Relaxed structures from a DFT study of one In atom on free-standing monolayer 1T-TiS2 with two S vacancies, one in each face and as close as they can be

They can include metastable forms and reference structures, such as a clean host or a free molecule. Learned potentials proposed many of the starting structures, and made any amorphous part.

A slab (InS30Ti16, net moment 1 μB), relaxed in r2SCAN+rVV10:
47
Lattice="13.645 0 0 -6.8225 11.8169 0 0 0 17" pbc="T T F"
S 7.724 8.22 6.045
S 4.371 2.522 6.079
S 11.003 2.549 6.12
S 2.564 5.396 6.144
S 5.992 5.401 6.132
S 9.347 5.38 6.114
S -0.857 11.352 6.147
S 7.682 2.471 6.162
S -0.848 5.427 6.181
S -2.54 8.38 6.178
S 0.835 8.367 6.171
S 4.23 8.435 6.196
S 2.552 11.294 6.205
S -4.397 11.361 6.302
S 0.782 2.288 6.358
Ti 2.848 1.655 7.443
Ti -4.181 7.251 7.547
Ti 5.9 7.316 7.499
Ti -0.85 7.384 7.548
Ti -5.69 9.896 7.491
Ti 6.074 1.481 7.621
Ti 9.31 1.455 7.604
Ti 12.529 1.915 7.608
Ti 7.672 4.367 7.604
Ti 0.894 4.484 7.603
Ti 4.32 4.523 7.592
Ti -2.642 4.578 7.582
Ti 2.478 7.298 7.574
Ti 0.727 10.327 7.602
Ti -2.462 10.369 7.589
Ti 3.919 10.196 7.725
S 6.056 9.547 8.787
S 11.238 0.454 8.854
S 4.226 0.528 8.976
S 2.58 3.414 8.975
S 5.977 3.455 9.012
S 9.35 3.451 9.005
S -2.545 6.417 9.05
S 0.822 6.399 9.025
S 4.267 6.435 9.018
S 7.651 6.389 8.974
S -0.881 9.329 9.034
S 7.67 0.466 9.059
S -0.91 3.57 9.081
S -4.209 9.263 9.067
S 2.441 9.289 9.114
In 7.452 8.356 10.955

A slab (InS30Ti16, net moment 3 μB), relaxed in r2SCAN+rVV10:
47
Lattice="13.645 0 0 -6.8225 11.8169 0 0 0 17" pbc="T T F"
S 4.414 2.539 6.32
S 10.952 2.586 6.343
S 7.686 2.493 6.437
S -0.865 5.417 6.44
S 2.577 5.384 6.412
S 6.01 5.429 6.437
S 9.332 5.4 6.416
S 7.719 8.232 6.381
S -2.55 8.348 6.435
S 0.837 8.36 6.426
S -0.853 11.347 6.41
S 4.25 8.402 6.482
S -4.41 11.333 6.541
S 2.586 11.284 6.477
S 0.789 2.282 6.579
Ti 2.865 1.61 7.616
Ti 9.31 1.462 7.846
Ti 12.51 1.915 7.774
Ti 0.862 4.515 7.814
Ti 2.486 7.295 7.833
Ti -0.86 7.396 7.814
Ti -5.718 9.913 7.819
Ti -2.495 10.335 7.832
Ti 0.734 10.318 7.839
Ti 6.09 1.494 7.866
Ti 7.68 4.436 7.944
Ti 4.353 4.513 7.851
Ti 10.986 4.56 7.866
Ti -4.183 7.248 7.88
Ti 5.926 7.325 7.877
Ti 3.967 10.162 7.999
S 11.28 0.471 9.08
S 6.043 9.531 9.094
S 4.197 0.524 9.215
S 2.561 3.384 9.224
S 7.678 0.467 9.297
S 5.965 3.442 9.292
S 9.372 3.437 9.291
S -0.877 3.535 9.343
S -2.527 6.419 9.334
S 0.826 6.378 9.281
S 4.244 6.412 9.294
S 7.666 6.393 9.3
S -4.195 9.276 9.321
S -0.872 9.331 9.283
S 2.442 9.282 9.36
In 0.947 1.665 10.68

A slab (InS30Ti16, net moment 1 μB), relaxed in r2SCAN+rVV10:
47
Lattice="13.645 0 0 -6.8225 11.8169 0 0 0 17" pbc="T T F"
S 4.427 2.558 6.048
S 7.724 2.535 6.108
S 11.066 2.599 6.062
S 2.631 5.408 6.097
S 6.053 5.426 6.109
S 9.406 5.434 6.087
S -0.785 5.464 6.143
S 7.783 8.286 6.058
S -2.483 8.41 6.143
S 0.903 8.402 6.135
S 4.313 8.39 6.087
S -0.824 11.394 6.099
S 2.598 11.361 6.089
S 0.851 2.334 6.301
S -4.367 11.388 6.295
Ti 2.91 1.678 7.415
Ti 9.337 1.53 7.515
Ti -1.04 1.956 7.536
Ti -2.579 4.614 7.544
Ti -4.127 7.294 7.548
Ti 2.557 7.299 7.51
Ti 5.998 7.332 7.512
Ti -0.794 7.426 7.508
Ti -5.643 9.943 7.535
Ti 3.991 10.185 7.504
Ti 0.772 10.387 7.512
Ti 6.131 1.533 7.575
Ti 0.957 4.524 7.563
Ti 4.391 4.546 7.574
Ti 7.734 4.468 7.595
Ti -2.43 10.389 7.569
S 11.287 0.457 8.748
S 6.039 9.553 8.742
S 4.292 0.565 8.945
S 2.634 3.439 8.941
S 7.75 0.502 8.989
S 6.037 3.489 8.988
S 9.421 3.475 8.957
S -0.844 3.586 9.034
S 0.895 6.435 8.979
S 7.714 6.429 8.959
S -2.469 6.453 9.016
S 4.31 6.464 8.984
S -4.135 9.296 9.04
S 2.547 9.349 9.018
S -0.802 9.376 8.982
In 4.405 10.419 10.952

A slab (InS30Ti16, net moment 3 μB), relaxed in r2SCAN+rVV10:
47
Lattice="13.645 0 0 -6.8225 11.8169 0 0 0 17" pbc="T T F"
S -4.084 11.645 6.818
S 7.442 8.041 6.944
S -2.588 8.368 7.003
S 4.382 2.619 7.108
S 9.313 5.276 7.148
Ti -4.531 9.486 7.11
S -0.685 11.457 7.062
S 0.743 2.413 7.249
S 7.737 2.469 7.225
S 11.064 2.468 7.241
S -0.902 5.419 7.176
S 2.562 5.43 7.178
S 0.831 8.377 7.171
S 5.911 5.377 7.26
S 4.195 8.447 7.296
S 2.642 11.311 7.311
Ti 2.741 1.744 8.354
Ti -2.316 10.591 8.45
Ti -0.824 7.349 8.546
Ti 6.064 1.564 8.644
Ti 0.855 4.495 8.572
Ti 9.223 7.078 8.577
Ti 2.459 7.307 8.605
Ti 0.776 10.36 8.587
Ti 9.369 1.468 8.712
Ti -0.985 1.86 8.736
Ti 7.61 4.347 8.703
Ti 4.278 4.523 8.689
Ti 10.986 4.505 8.656
Ti 5.838 7.374 8.676
Ti 3.946 10.152 8.902
S -4.335 9.465 9.431
In -6.171 11.274 9.535
S 4.122 0.549 9.897
S -0.952 9.377 9.915
S 11.229 0.465 9.993
S 2.511 3.396 9.988
S 0.75 6.421 10.029
S -2.618 6.492 9.969
S 7.642 0.49 10.074
S 5.91 3.447 10.114
S 9.355 3.446 10.109
S -0.874 3.587 10.138
S 4.169 6.392 10.099
S 7.603 6.415 10.069
S 5.885 9.353 10.053
S 2.355 9.278 10.182

A slab (InS30Ti16, net moment 3 μB), relaxed in r2SCAN+rVV10:
47
Lattice="13.645 0 0 -6.8225 11.8169 0 0 0 17" pbc="T T F"
In 4.85 10.575 6.159
S 7.678 8.137 7.483
S -4.085 11.376 7.502
S 4.396 2.494 7.644
S 5.971 5.227 7.639
S 9.393 5.294 7.736
S -2.493 8.298 7.725
S 7.684 2.409 7.814
S -0.85 5.354 7.81
S 2.516 5.407 7.812
S 0.882 8.339 7.841
S -0.766 11.304 7.763
S 10.999 2.426 7.859
S 2.545 11.332 7.908
S 0.744 2.281 7.979
S 4.316 8.517 8.051
Ti -5.504 10.033 8.586
S 6.142 11.146 8.762
Ti 2.833 1.604 8.946
Ti 5.987 7.021 8.951
Ti 9.436 7.23 9.094
Ti -2.426 10.316 9.112
Ti 7.716 4.307 9.236
Ti 0.85 4.388 9.226
Ti 4.268 4.396 9.209
Ti -0.872 7.336 9.181
Ti 6.061 1.444 9.251
Ti 12.508 1.685 9.329
Ti -2.597 4.508 9.256
Ti 2.489 7.293 9.281
Ti 0.727 10.256 9.305
Ti 9.272 1.524 9.403
Ti 3.887 10.444 9.494
S -4.388 9.382 10.407
S 4.162 0.468 10.506
S 7.622 6.44 10.501
S 2.57 3.325 10.555
S 5.962 3.414 10.628
S -2.58 6.435 10.638
S 4.346 6.402 10.552
S 7.58 0.442 10.73
S -0.872 3.472 10.731
S 9.346 3.515 10.73
S 0.84 6.332 10.661
S -0.946 9.282 10.658
S 11.019 0.545 10.841
S 2.454 9.271 10.814

A slab (InS30Ti16, net moment 3 μB), relaxed in r2SCAN+rVV10:
47
Lattice="13.645 0 0 -6.8225 11.8169 0 0 0 17" pbc="T T F"
S 4.33 2.516 6.024
S 7.641 2.466 6.111
S 10.938 2.544 6.074
S -0.923 5.411 6.125
S 2.499 5.375 6.109
S 5.942 5.402 6.113
S 9.295 5.378 6.09
S 7.662 8.221 6.069
S -2.606 8.329 6.122
S 0.774 8.337 6.123
S -0.926 11.317 6.106
S 4.178 8.39 6.177
S 2.521 11.263 6.177
S 0.726 2.283 6.301
S -4.486 11.326 6.291
Ti 2.79 1.623 7.356
Ti 9.256 1.445 7.55
Ti 6.041 1.461 7.523
Ti 0.769 4.486 7.52
Ti 4.274 4.521 7.527
Ti 2.414 7.278 7.527
Ti 5.869 7.319 7.547
Ti -0.92 7.36 7.53
Ti 7.864 9.88 7.541
Ti -2.558 10.259 7.516
Ti 0.674 10.289 7.532
Ti 12.47 1.888 7.55
Ti 7.661 4.437 7.578
Ti 10.946 4.54 7.573
Ti 9.393 7.23 7.572
Ti 3.902 10.147 7.706
S 11.189 0.443 8.807
S 5.972 9.498 8.797
S 4.156 0.495 8.923
S 2.497 3.371 8.925
S 7.609 0.45 8.988
S 5.924 3.435 8.967
S 9.301 3.426 8.977
S -0.961 3.546 9.035
S -2.587 6.399 9.033
S 0.763 6.373 8.986
S 4.185 6.389 8.986
S 7.606 6.366 8.974
S -4.244 9.234 9.03
S -0.938 9.31 8.987
S 2.373 9.26 9.062
In 4.22 2.442 10.976

A slab (InS30Ti16, net moment 3 μB), relaxed in r2SCAN+rVV10:
47
Lattice="13.645 0 0 -6.8225 11.8169 0 0 0 17" pbc="T T F"
In 2.691 9.285 6.038
S 7.742 8.143 7.659
S -4.02 11.408 7.672
S 4.435 2.525 7.809
S 6.02 5.25 7.799
S 9.45 5.316 7.904
S -2.433 8.319 7.905
S -0.723 11.335 7.923
S 7.716 2.444 7.963
S 11.054 2.464 8.024
S -0.797 5.385 7.995
S 2.57 5.444 7.982
S 0.923 8.359 8.011
S 2.557 11.38 8.018
S 0.798 2.321 8.14
S 4.381 8.53 8.165
Ti -5.444 10.055 8.744
S 6.258 11.175 9.024
Ti 2.872 1.629 9.114
Ti 6.052 7.044 9.106
Ti -4.165 7.257 9.264
Ti -2.379 10.346 9.291
Ti 6.096 1.485 9.413
Ti 7.763 4.337 9.392
Ti 0.899 4.415 9.408
Ti 4.316 4.422 9.375
Ti -2.549 4.525 9.427
Ti -0.848 7.352 9.389
Ti 9.314 1.573 9.544
Ti 12.562 1.693 9.487
Ti 2.587 7.322 9.472
Ti 0.781 10.324 9.471
Ti 3.972 10.493 9.535
S -4.328 9.404 10.574
S 4.213 0.501 10.677
S 2.624 3.354 10.727
S 4.415 6.431 10.727
S 7.675 6.457 10.669
S 6.01 3.443 10.793
S 0.91 6.372 10.835
S -2.529 6.453 10.821
S -0.876 9.318 10.826
S 7.627 0.485 10.889
S -0.818 3.479 10.899
S 9.391 3.536 10.894
S 2.558 9.342 10.918
S 11.027 0.569 10.962
